Relaxed surfaces of GeHfS (P4/nmm)

Miller indices refer to the conventional cell with roughly a = 3.6 Å, c = 7.9 Å. A slab's termination, or an adsorbate's site, needn't be the most stable one. Unless it was free, the lattice is the bulk crystal's, which may come from another functional.

A (001) slab (4 Ge, 4 Hf and 4 S atoms), relaxed in r2SCAN+rVV10:
12
Lattice="3.6057 0 0 0 3.6057 0 0 0 28.9752" pbc="T T F"
S 2.704 2.704 7.408
Hf 0.901 0.901 8.371
Ge 2.704 0.901 10.518
Ge 0.901 2.704 10.518
Hf 2.704 2.704 12.696
S 0.901 0.901 13.539
S 2.704 2.704 15.436
Hf 0.901 0.901 16.279
Ge 2.704 0.901 18.458
Ge 0.901 2.704 18.458
Hf 2.704 2.704 20.604
S 0.901 0.901 21.567

A (111) slab (10 Ge, 10 Hf and 10 S atoms), relaxed in r2SCAN+rVV10:
30
Lattice="5.0992 0 0 2.5496 8.339 0 0 0 25.81" pbc="T T F"
S 2.55 2.41 7.707
Ge 3.829 7.521 7.849
Ge 6.37 7.521 7.849
Hf 5.099 1.656 7.903
S 5.099 4.266 8.327
Hf 2.55 4.991 8.683
Hf 2.55 0.918 9.974
S 5.099 1.673 10.327
Ge 3.831 6.791 10.385
Ge 6.368 6.791 10.385
S 2.55 3.514 10.792
Hf 5.099 4.305 11.001
Hf 5.099 0.105 12.38
S 2.55 0.922 12.615
Ge 3.826 6 12.905
Ge 6.373 6 12.905
S 5.099 2.74 13.195
Hf 2.55 3.556 13.43
Hf 5.099 7.696 14.809
S 5.099 0.148 15.018
Ge 3.831 5.21 15.425
Ge 6.368 5.21 15.425
S 2.55 1.989 15.483
Hf 5.099 2.744 15.836
Hf 2.55 7.01 17.127
S 5.099 7.735 17.483
Hf 2.55 2.006 17.907
Ge 3.829 4.48 17.961
Ge 6.37 4.48 17.961
S 5.099 1.252 18.103

A (101) slab (10 Ge, 10 Hf and 10 S atoms), relaxed in r2SCAN+rVV10:
30
Lattice="3.6057 0 0 0 8.72 0 0 0 30.5607" pbc="T T F"
S 2.704 1.621 7.548
Ge 2.704 6.669 7.586
Hf 0.901 0.165 8.758
Hf 2.704 3.958 8.791
Ge 0.901 6.112 9.291
S 0.901 2.577 10.038
S 2.704 0.107 10.747
Ge 2.704 5.372 11.134
Hf 2.704 2.613 11.96
Hf 0.901 7.345 12.029
Ge 0.901 4.64 12.779
S 0.901 1.1 13.23
S 2.704 7.366 14.052
Ge 2.704 3.871 14.47
Hf 2.704 1.132 15.233
Hf 0.901 5.872 15.328
Ge 0.901 3.133 16.091
S 0.901 8.358 16.508
S 2.704 5.904 17.331
Ge 2.704 2.363 17.781
Hf 2.704 8.379 18.532
Hf 0.901 4.391 18.601
Ge 0.901 1.631 19.427
S 0.901 6.897 19.814
S 2.704 4.427 20.523
Ge 2.704 0.892 21.27
Hf 0.901 3.045 21.769
Hf 2.704 6.839 21.803
Ge 0.901 0.335 22.975
S 0.901 5.383 23.012

A (302) slab (18 Ge, 18 Hf and 18 S atoms), relaxed in r2SCAN+rVV10:
54
Lattice="3.6057 0 0 0 24.8867 0 0 0 26.4798" pbc="T T F"
S 2.704 1.934 7.62
Ge 2.704 23.277 8.188
Ge 0.901 6.47 8.596
Hf 2.704 4.281 8.683
S 2.704 18.404 8.668
Hf 0.901 0.705 9.056
Ge 2.704 14.78 9.147
S 2.704 9.838 9.678
Hf 2.704 20.801 9.706
Hf 0.901 17.114 10.046
Ge 0.901 22.96 9.953
S 0.901 3.196 10.083
Ge 2.704 6.327 10.429
Hf 2.704 12.254 10.671
Ge 0.901 14.439 10.902
S 2.704 0.925 11.041
Hf 0.901 8.503 11.026
S 0.901 19.609 11.096
Hf 2.704 3.585 11.936
Ge 2.704 22.476 11.899
S 2.704 17.303 12.03
S 0.901 11.048 12.065
Ge 0.901 5.754 12.344
Hf 0.901 24.552 12.487
Ge 2.704 13.938 12.85
Hf 2.704 19.898 13.026
S 2.704 8.73 13.065
S 0.901 2.289 13.415
Hf 0.901 16.008 13.453
Ge 0.901 21.967 13.63
Hf 2.704 11.354 13.992
Ge 2.704 5.265 14.136
S 0.901 18.603 14.45
S 2.704 24.858 14.414
Hf 0.901 7.434 14.544
Ge 0.901 13.429 14.58
S 0.901 10.094 15.439
S 2.704 16.297 15.383
Hf 2.704 2.516 15.454
Ge 2.704 21.467 15.578
Hf 0.901 23.651 15.809
Ge 0.901 4.692 16.051
S 2.704 7.823 16.397
Hf 2.704 18.792 16.434
Ge 2.704 12.946 16.527
S 0.901 1.181 16.802
Hf 0.901 15.104 16.774
Ge 0.901 21.125 17.333
Hf 2.704 10.314 17.423
Hf 0.901 6.738 17.797
S 0.901 17.502 17.812
Ge 2.704 4.548 17.884
Ge 0.901 12.629 18.292
S 0.901 9.085 18.86

A (313) slab (20 Ge, 20 Hf and 20 S atoms), relaxed in r2SCAN+rVV10:
60
Lattice="8.72 0 0 -1.4909 11.3042 0 0 0 26.225" pbc="T T F"
S 0.092 9.825 7.584
Ge 5.174 9.941 7.639
Hf 0.139 0.384 8.578
S 0.106 6.353 8.568
Ge 5.168 6.363 8.642
Ge 6.114 0.809 8.784
Hf 2.462 10.206 8.774
Hf 7.384 8.397 9.265
S 2.589 0.973 9.365
S 0.114 2.867 9.504
Ge 5.331 3.023 9.708
Ge 4.602 8.589 9.748
Hf 2.443 6.739 9.786
Hf 7.343 4.983 10.248
S 1.082 8.808 10.457
Hf 2.564 3.129 10.756
Ge 4.568 5.205 10.847
S -1.398 10.652 10.764
Ge 3.898 10.857 10.995
Hf 7.361 1.549 11.353
S 1.098 5.299 11.422
S 7.341 7.272 11.665
Hf 1.121 11.082 11.77
Ge 4.653 1.773 11.989
Ge 3.864 7.396 12.048
Hf 5.828 9.36 12.417
S 1.115 1.848 12.479
S 7.371 3.872 12.668
Hf 1.131 7.63 12.825
Ge 3.878 3.959 13.096
Ge 3.125 9.616 13.129
Hf 5.872 5.945 13.4
S -0.368 9.703 13.557
S 7.38 0.422 13.746
Hf 1.175 4.214 13.808
Ge 3.841 0.498 14.236
Ge 3.14 6.178 14.177
Hf 5.883 2.493 14.455
S -0.337 6.303 14.56
S 5.905 8.275 14.803
Hf 1.133 0.721 14.872
Ge 3.106 2.718 15.23
Ge 2.436 8.369 15.378
S -0.319 2.923 15.461
Hf 4.44 10.446 15.469
S 5.922 4.766 15.768
Hf -0.339 8.592 15.977
Hf 4.561 6.836 16.439
Ge 2.402 4.986 16.477
Ge 1.673 10.551 16.517
S 6.889 10.708 16.721
S 5.906 1.298 16.86
Hf -0.38 5.177 16.96
Ge 2.381 1.461 17.441
Hf 4.541 3.368 17.451
Hf 8.355 1.887 17.647
Ge 1.836 7.212 17.583
S 6.898 7.221 17.657
Ge 1.83 3.634 18.586
S 6.912 3.749 18.641

A (212) slab (14 Ge, 14 Hf and 14 S atoms), relaxed in r2SCAN+rVV10:
42
Lattice="8.0625 0 0 1.6125 8.5696 0 0 0 25.4273" pbc="T T F"
S 8.531 7.195 7.547
Ge 7.669 2.174 7.64
Hf 2.673 8.232 8.304
Ge 2.008 2.274 8.445
Hf 8.629 4.768 8.688
S 5.213 7.786 8.906
S 2.899 5.694 9.007
Ge 4.441 2.615 9.079
Hf 6.009 0.286 9.415
Ge 6.84 2.951 9.949
Hf 5.177 5.285 10.114
S 7.643 6.315 10.484
S 1.957 8.412 10.607
Ge 1.207 3.163 10.808
Hf 2.838 0.859 10.912
Ge 3.637 3.467 11.54
Hf 2.016 5.835 11.537
S 5.252 0.395 11.943
S 4.419 6.909 11.989
Ge 6.031 3.792 12.334
Hf 7.639 1.499 12.436
Hf 6.874 6.389 12.992
Ge 8.481 4.096 13.093
S 2.031 0.979 13.439
S 9.261 7.494 13.484
Hf 4.434 2.053 13.89
Ge 2.813 4.422 13.887
Hf 3.612 7.029 14.515
Ge 5.243 4.726 14.619
S 6.106 8.047 14.821
S 6.87 1.573 14.944
Hf 1.273 2.604 15.313
Ge 7.673 4.938 15.478
Hf 8.504 7.603 16.012
Ge 2.009 5.274 16.348
S 3.551 2.195 16.42
S 1.237 0.103 16.521
Hf 5.883 3.12 16.739
Ge 4.442 5.615 16.982
Hf 5.39 8.226 17.123
Ge 6.844 5.715 17.787
S 5.981 0.693 17.88

A (201) slab (12 Ge, 12 Hf and 12 S atoms), relaxed in r2SCAN+rVV10:
36
Lattice="3.6057 0 0 0 16.2835 0 0 0 25.9701" pbc="T T F"
S 2.704 2.249 7.563
Ge 0.901 6.833 8.292
Ge 2.704 15.025 8.348
Hf 2.704 4.653 8.489
Hf 0.901 1.109 9.073
S 2.704 10.206 9.174
S 0.901 3.653 9.949
Hf 2.704 12.644 10.04
Ge 2.704 6.779 10.133
Ge 0.901 14.82 10.127
Hf 0.901 8.971 10.613
S 2.704 1.457 11.037
S 0.901 11.55 11.51
Hf 2.704 4.157 11.781
Ge 0.901 6.337 12.077
Ge 2.704 14.477 12.105
Hf 0.901 0.303 12.558
S 2.704 9.325 12.64
S 0.901 2.966 13.33
Hf 2.704 11.989 13.413
Ge 2.704 5.955 13.893
Ge 0.901 14.098 13.865
Hf 0.901 8.135 14.189
S 2.704 0.741 14.46
S 0.901 10.835 14.933
Hf 2.704 3.321 15.358
Ge 0.901 5.513 15.837
Ge 2.704 13.755 15.843
Hf 0.901 15.931 15.93
S 2.704 8.638 16.021
S 0.901 2.085 16.796
Hf 2.704 11.183 16.898
Hf 0.901 7.639 17.481
Ge 0.901 13.55 17.622
Ge 2.704 5.458 17.679
S 0.901 10.043 18.407

A (312) slab (20 Ge, 20 Hf and 20 S atoms), relaxed in r2SCAN+rVV10:
60
Lattice="9.4361 0 0 3.925 9.9818 0 0 0 26.4846" pbc="T T F"
S 6.993 0.508 7.535
Ge 0.84 1.836 8.103
Ge 7.462 6.835 8.155
Hf 8.82 9.262 8.538
S 5.494 3.609 8.572
Hf 12.785 9.225 8.694
Ge 6.06 9.809 8.973
Ge 8.783 4.876 9.136
S 10.683 7.763 9.231
Hf 7.57 2.284 9.443
Hf 3.374 2.398 9.524
S 4.124 6.889 9.618
Ge 10.169 3.07 10.32
S 5.36 0.953 10.36
Hf 6.177 5.386 10.388
Ge 7.358 7.959 10.43
Hf 11.305 5.664 10.571
S 8.314 0.111 10.89
S 3.919 4.136 11.337
Ge 8.711 6.108 11.489
Ge 2.065 1.134 11.55
Hf 4.867 8.527 11.627
Hf 9.925 8.729 11.617
S 6.902 3.174 11.864
S 11.984 7.291 12.461
Hf 4.617 1.885 12.694
Ge 10.122 4.311 12.718
Ge 7.372 9.301 12.708
Hf 8.985 1.751 12.754
S 5.514 6.279 12.896
S 6.678 0.452 13.588
Hf 3.207 4.98 13.731
Ge 2.069 2.42 13.766
Hf 7.575 4.846 13.79
Ge 8.745 7.412 13.776
S 4.133 9.422 14.024
S 5.29 3.557 14.621
Ge 10.126 5.597 14.934
Hf 6.191 7.984 14.868
Hf 11.25 8.186 14.857
Ge 3.48 0.623 14.995
S 8.273 2.596 15.147
S 3.877 6.62 15.594
Hf 0.887 1.067 15.913
Hf 6.014 1.345 16.097
S 6.831 5.778 16.125
Ge 8.759 8.754 16.055
Ge 2.023 3.662 16.164
S 11.992 9.823 16.867
Hf 8.818 4.333 16.96
Hf 4.622 4.448 17.042
Ge 3.409 1.855 17.349
S 5.434 8.95 17.253
Ge 10.056 6.904 17.512
Hf 3.332 7.488 17.79
S 6.698 3.122 17.912
Hf 7.297 7.451 17.947
Ge 8.655 9.877 18.33
Ge 11.352 4.895 18.381
S 5.199 6.223 18.95
